Relaxed structures from a DFT study of these cases, among others:
- an antiparallel bilayer of PtSe2 on GaSe in AbbA BaC stacking; sites lettered from the bottom, anions in capitals, strained to a common lattice
- an antiparallel bilayer of PtSe2 on GaSe in AbbA CbA stacking; sites lettered from the bottom, anions in capitals, strained to a common lattice
- an antiparallel bilayer of PtSe2 on GaSe midway between AbbA BaC and AbbA CbA stacking; sites lettered from the bottom, anions in capitals, strained to a common lattice
- an antiparallel bilayer of PtSe2 on GaSe in AbbA AcB stacking; sites lettered from the bottom, anions in capitals, strained to a common lattice
- an antiparallel bilayer of PtSe2 on GaSe sliding from AbbA BaC to AbbA CbA stacking; sites lettered from the bottom, anions in capitals, strained to a common lattice
- an antiparallel bilayer of PtSe2 on GaSe with its upper layer shifted 1/6 of the cell's long diagonal from AbbA AcB stacking; sites lettered from the bottom, anions in capitals, strained to a common lattice
- an antiparallel bilayer of PtSe2 on GaSe with its upper layer shifted 5/12 of the cell's long diagonal from AbbA AcB stacking; sites lettered from the bottom, anions in capitals, strained to a common lattice
- an antiparallel bilayer of PtSe2 on GaSe with its upper layer shifted 7/12 of the cell's long diagonal from AbbA AcB stacking; sites lettered from the bottom, anions in capitals, strained to a common lattice

They can include metastable forms, forms that only their symmetry keeps from distorting, and reference structures, such as a clean host or a free molecule. Many lattices were held, and may come from another functional.

A free-standing sheet (2 Ga, 1 Pt and 4 Se atoms), relaxed in r2SCAN+rVV10:
7
Lattice="3.2208 -1.8595 0 3.2208 1.8595 0 0 0 25" pbc="T T F"
Se 0 0 6.867
Ga 2.147 0 8.045
Ga 2.147 0 10.476
Se 0 0 11.655
Se 0 0 15.532
Pt 4.294 0 16.843
Se 2.147 0 18.152

A free-standing sheet (2 Ga, 1 Pt and 4 Se atoms), relaxed in r2SCAN+rVV10 with the layers' lateral shift held:
7
Lattice="3.2208 -1.8595 0 3.2208 1.8595 0 0 0 25" pbc="T T F"
Se 0.012 0 7.001
Ga 2.159 0 8.179
Ga 2.137 0 10.61
Se 6.428 0 11.789
Se 1.076 0 15.38
Pt 5.367 0 16.69
Se 3.22 0 18

A free-standing sheet (2 Ga, 1 Pt and 4 Se atoms), relaxed in r2SCAN+rVV10:
7
Lattice="3.2208 -1.8595 0 3.2208 1.8595 0 0 0 25" pbc="T T F"
Se 0 0 7.192
Ga 2.147 0 8.369
Ga 2.147 0 10.801
Se 0 0 11.98
Se 2.147 0 15.214
Pt 0 0 16.522
Se 4.294 0 17.833

A free-standing sheet (2 Ga, 1 Pt and 4 Se atoms), relaxed in r2SCAN+rVV10 with the layers' lateral shift held:
7
Lattice="3.2208 -1.8595 0 3.2208 1.8595 0 0 0 25" pbc="T T F"
Se 6.436 0 7.16
Ga 2.142 0 8.337
Ga 2.152 0 10.769
Se 0.005 0 11.948
Se 2.683 0 15.233
Pt 0.537 0 16.541
Se 4.832 0 17.852

A free-standing sheet (2 Ga, 1 Pt and 4 Se atoms), relaxed in r2SCAN+rVV10 with the layers' lateral shift held:
7
Lattice="3.2208 -1.8595 0 3.2208 1.8595 0 0 0 25" pbc="T T F"
Se 6.44 0 7.145
Ga 2.146 0 8.322
Ga 2.15 0 10.754
Se 0 0 11.932
Se 3.222 0 15.246
Pt 1.073 0 16.553
Se 5.368 0 17.864

A free-standing sheet (2 Ga, 1 Pt and 4 Se atoms), relaxed in r2SCAN+rVV10 with the layers' lateral shift held:
7
Lattice="3.2208 -1.8595 0 3.2208 1.8595 0 0 0 25" pbc="T T F"
Se 0.004 0 7.182
Ga 2.151 0 8.359
Ga 2.145 0 10.791
Se 6.435 0 11.968
Se 3.759 0 15.206
Pt 1.609 0 16.511
Se 5.904 0 17.824

A free-standing sheet (2 Ga, 1 Pt and 4 Se atoms), relaxed in r2SCAN+rVV10:
7
Lattice="3.2208 -1.8595 0 3.2208 1.8595 0 0 0 25" pbc="T T F"
Se 0 0 7.229
Ga 2.147 0 8.406
Ga 2.147 0 10.838
Se 0 0 12.015
Se 4.294 0 15.167
Pt 2.147 0 16.471
Se 0 0 17.784

A free-standing sheet (2 Ga, 1 Pt and 4 Se atoms), relaxed in r2SCAN+rVV10 with the layers' lateral shift held:
7
Lattice="3.2208 -1.8595 0 3.2208 1.8595 0 0 0 25" pbc="T T F"
Se 6.431 0 7
Ga 2.137 0 8.177
Ga 2.155 0 10.608
Se 0.013 0 11.787
Se 5.365 0 15.383
Pt 3.223 0 16.692
Se 1.075 0 18.002

A free-standing sheet (2 Ga, 1 Pt and 4 Se atoms), relaxed in rev-vdW-DF2:
7
Lattice="3.2451 -1.8736 0 3.2451 1.8736 0 0 0 25" pbc="T T F"
Se 0 0 6.878
Ga 2.163 0 8.076
Ga 2.163 0 10.526
Se 0 0 11.729
Se 0 0 15.502
Pt 4.327 0 16.815
Se 2.163 0 18.127

A free-standing sheet (2 Ga, 1 Pt and 4 Se atoms), relaxed in rev-vdW-DF2 with the layers' lateral shift held:
7
Lattice="3.2451 -1.8736 0 3.2451 1.8736 0 0 0 25" pbc="T T F"
Se 0.012 0 7.008
Ga 2.175 0 8.206
Ga 2.153 0 10.657
Se 6.476 0 11.859
Se 1.084 0 15.356
Pt 5.407 0 16.667
Se 3.244 0 17.98

A free-standing sheet (2 Ga, 1 Pt and 4 Se atoms), relaxed in rev-vdW-DF2:
7
Lattice="3.2451 -1.8736 0 3.2451 1.8736 0 0 0 25" pbc="T T F"
Se 0 0 7.199
Ga 2.163 0 8.398
Ga 2.163 0 10.849
Se 0 0 12.052
Se 2.163 0 15.189
Pt 0 0 16.499
Se 4.327 0 17.813

A free-standing sheet (2 Ga, 1 Pt and 4 Se atoms), relaxed in rev-vdW-DF2 with the layers' lateral shift held:
7
Lattice="3.2451 -1.8736 0 3.2451 1.8736 0 0 0 25" pbc="T T F"
Se 6.485 0 7.167
Ga 2.159 0 8.366
Ga 2.168 0 10.816
Se 0.005 0 12.019
Se 2.704 0 15.208
Pt 0.541 0 16.518
Se 4.868 0 17.832

A free-standing sheet (2 Ga, 1 Pt and 4 Se atoms), relaxed in rev-vdW-DF2 with the layers' lateral shift held:
7
Lattice="3.2451 -1.8736 0 3.2451 1.8736 0 0 0 25" pbc="T T F"
Se 0 0 7.159
Ga 2.163 0 8.358
Ga 2.165 0 10.809
Se 6.488 0 12.011
Se 3.246 0 15.212
Pt 1.08 0 16.521
Se 5.409 0 17.835

A free-standing sheet (2 Ga, 1 Pt and 4 Se atoms), relaxed in rev-vdW-DF2 with the layers' lateral shift held:
7
Lattice="3.2451 -1.8736 0 3.2451 1.8736 0 0 0 25" pbc="T T F"
Se 0.007 0 7.211
Ga 2.17 0 8.409
Ga 2.16 0 10.86
Se 6.481 0 12.061
Se 3.788 0 15.152
Pt 1.621 0 16.459
Se 5.949 0 17.775

A free-standing sheet (2 Ga, 1 Pt and 4 Se atoms), relaxed in rev-vdW-DF2:
7
Lattice="3.2451 -1.8736 0 3.2451 1.8736 0 0 0 25" pbc="T T F"
Se 0 0 7.273
Ga 2.163 0 8.471
Ga 2.163 0 10.923
Se 0 0 12.123
Se 4.327 0 15.094
Pt 2.163 0 16.398
Se 0 0 17.716

A free-standing sheet (2 Ga, 1 Pt and 4 Se atoms), relaxed in rev-vdW-DF2 with the layers' lateral shift held:
7
Lattice="3.2451 -1.8736 0 3.2451 1.8736 0 0 0 25" pbc="T T F"
Se 6.477 0 7.011
Ga 2.151 0 8.209
Ga 2.173 0 10.66
Se 0.015 0 11.862
Se 5.405 0 15.352
Pt 3.247 0 16.663
Se 1.083 0 17.976

A free-standing sheet (2 Ga, 1 Pt and 4 Se atoms), relaxed in optB86b-vdW:
7
Lattice="3.2399 -1.8706 0 3.2399 1.8706 0 0 0 25" pbc="T T F"
Se 0 0 6.879
Ga 2.16 0 8.079
Ga 2.16 0 10.524
Se 0 0 11.728
Se 0 0 15.495
Pt 4.32 0 16.81
Se 2.16 0 18.125

A free-standing sheet (2 Ga, 1 Pt and 4 Se atoms), relaxed in optB86b-vdW with the layers' lateral shift held:
7
Lattice="3.2399 -1.8706 0 3.2399 1.8706 0 0 0 25" pbc="T T F"
Se 0.013 0 7.008
Ga 2.173 0 8.208
Ga 2.149 0 10.653
Se 6.465 0 11.857
Se 1.083 0 15.351
Pt 5.398 0 16.665
Se 3.239 0 17.98

A free-standing sheet (2 Ga, 1 Pt and 4 Se atoms), relaxed in optB86b-vdW:
7
Lattice="3.2399 -1.8706 0 3.2399 1.8706 0 0 0 25" pbc="T T F"
Se 0 0 7.197
Ga 2.16 0 8.397
Ga 2.16 0 10.844
Se 0 0 12.048
Se 2.16 0 15.186
Pt 0 0 16.499
Se 4.32 0 17.815

A free-standing sheet (2 Ga, 1 Pt and 4 Se atoms), relaxed in optB86b-vdW with the layers' lateral shift held:
7
Lattice="3.2399 -1.8706 0 3.2399 1.8706 0 0 0 25" pbc="T T F"
Se 6.475 0 7.166
Ga 2.155 0 8.366
Ga 2.165 0 10.812
Se 0.005 0 12.016
Se 2.699 0 15.205
Pt 0.54 0 16.517
Se 4.86 0 17.834

A free-standing sheet (2 Ga, 1 Pt and 4 Se atoms), relaxed in optB86b-vdW with the layers' lateral shift held:
7
Lattice="3.2399 -1.8706 0 3.2399 1.8706 0 0 0 25" pbc="T T F"
Se 0 0 7.157
Ga 2.16 0 8.357
Ga 2.162 0 10.804
Se 6.478 0 12.007
Se 3.241 0 15.209
Pt 1.079 0 16.52
Se 5.4 0 17.837

A free-standing sheet (2 Ga, 1 Pt and 4 Se atoms), relaxed in optB86b-vdW with the layers' lateral shift held:
7
Lattice="3.2399 -1.8706 0 3.2399 1.8706 0 0 0 25" pbc="T T F"
Se 0.007 0 7.206
Ga 2.166 0 8.406
Ga 2.156 0 10.852
Se 6.471 0 12.054
Se 3.782 0 15.154
Pt 1.618 0 16.463
Se 5.939 0 17.781

A free-standing sheet (2 Ga, 1 Pt and 4 Se atoms), relaxed in optB86b-vdW:
7
Lattice="3.2399 -1.8706 0 3.2399 1.8706 0 0 0 25" pbc="T T F"
Se 0 0 7.265
Ga 2.16 0 8.465
Ga 2.16 0 10.912
Se 0 0 12.113
Se 4.32 0 15.099
Pt 2.16 0 16.405
Se 0 0 17.725

A free-standing sheet (2 Ga, 1 Pt and 4 Se atoms), relaxed in optB86b-vdW with the layers' lateral shift held:
7
Lattice="3.2399 -1.8706 0 3.2399 1.8706 0 0 0 25" pbc="T T F"
Se 6.466 0 7.011
Ga 2.147 0 8.21
Ga 2.17 0 10.656
Se 0.016 0 11.86
Se 5.397 0 15.347
Pt 3.242 0 16.661
Se 1.081 0 17.976

A free-standing sheet (2 Ga, 1 Pt and 4 Se atoms), relaxed in LDA:
7
Lattice="3.198 -1.8464 0 3.198 1.8464 0 0 0 25" pbc="T T F"
Se 0 0 6.968
Ga 2.132 0 8.142
Ga 2.132 0 10.545
Se 0 0 11.723
Se 0 0 15.456
Pt 4.264 0 16.744
Se 2.132 0 18.031

A free-standing sheet (2 Ga, 1 Pt and 4 Se atoms), relaxed in LDA with the layers' lateral shift held:
7
Lattice="3.198 -1.8464 0 3.198 1.8464 0 0 0 25" pbc="T T F"
Se 0.009 0 7.107
Ga 2.14 0 8.28
Ga 2.125 0 10.685
Se 6.386 0 11.862
Se 1.068 0 15.296
Pt 5.329 0 16.584
Se 3.198 0 17.872

A free-standing sheet (2 Ga, 1 Pt and 4 Se atoms), relaxed in LDA:
7
Lattice="3.198 -1.8464 0 3.198 1.8464 0 0 0 25" pbc="T T F"
Se 0 0 7.317
Ga 2.132 0 8.491
Ga 2.132 0 10.896
Se 0 0 12.076
Se 2.132 0 15.099
Pt 0 0 16.386
Se 4.264 0 17.676

A free-standing sheet (2 Ga, 1 Pt and 4 Se atoms), relaxed in LDA with the layers' lateral shift held:
7
Lattice="3.198 -1.8464 0 3.198 1.8464 0 0 0 25" pbc="T T F"
Se 6.391 0 7.286
Ga 2.127 0 8.46
Ga 2.137 0 10.865
Se 0.004 0 12.044
Se 2.665 0 15.118
Pt 0.533 0 16.405
Se 4.798 0 17.695

A free-standing sheet (2 Ga, 1 Pt and 4 Se atoms), relaxed in LDA with the layers' lateral shift held:
7
Lattice="3.198 -1.8464 0 3.198 1.8464 0 0 0 25" pbc="T T F"
Se 0 0 7.278
Ga 2.132 0 8.452
Ga 2.134 0 10.857
Se 6.395 0 12.035
Se 3.199 0 15.123
Pt 1.065 0 16.408
Se 5.331 0 17.699

A free-standing sheet (2 Ga, 1 Pt and 4 Se atoms), relaxed in LDA with the layers' lateral shift held:
7
Lattice="3.198 -1.8464 0 3.198 1.8464 0 0 0 25" pbc="T T F"
Se 0.007 0 7.341
Ga 2.139 0 8.515
Ga 2.128 0 10.92
Se 6.386 0 12.097
Se 3.733 0 15.048
Pt 1.597 0 16.33
Se 5.863 0 17.623

A free-standing sheet (2 Ga, 1 Pt and 4 Se atoms), relaxed in LDA:
7
Lattice="3.198 -1.8464 0 3.198 1.8464 0 0 0 25" pbc="T T F"
Se 0 0 7.421
Ga 2.132 0 8.594
Ga 2.132 0 11
Se 0 0 12.176
Se 4.264 0 14.965
Pt 2.132 0 16.245
Se 0 0 17.54

A free-standing sheet (2 Ga, 1 Pt and 4 Se atoms), relaxed in LDA with the layers' lateral shift held:
7
Lattice="3.198 -1.8464 0 3.198 1.8464 0 0 0 25" pbc="T T F"
Se 6.389 0 7.109
Ga 2.125 0 8.282
Ga 2.137 0 10.687
Se 0.009 0 11.864
Se 5.328 0 15.294
Pt 3.2 0 16.581
Se 1.066 0 17.869

A free-standing sheet (2 Ga, 1 Pt and 4 Se atoms), relaxed in r2SCAN+rVV10 with the layers' lateral shift held:
7
Lattice="3.2208 -1.8595 0 3.2208 1.8595 0 0 0 25" pbc="T T F"
Se 3.22 1.848 7.085
Ga 2.146 -0.011 8.262
Ga 2.149 0.009 10.694
Se 3.221 -1.846 11.872
Se 3.221 0.462 15.315
Pt 1.073 0.467 16.623
Se 5.368 0.466 17.934
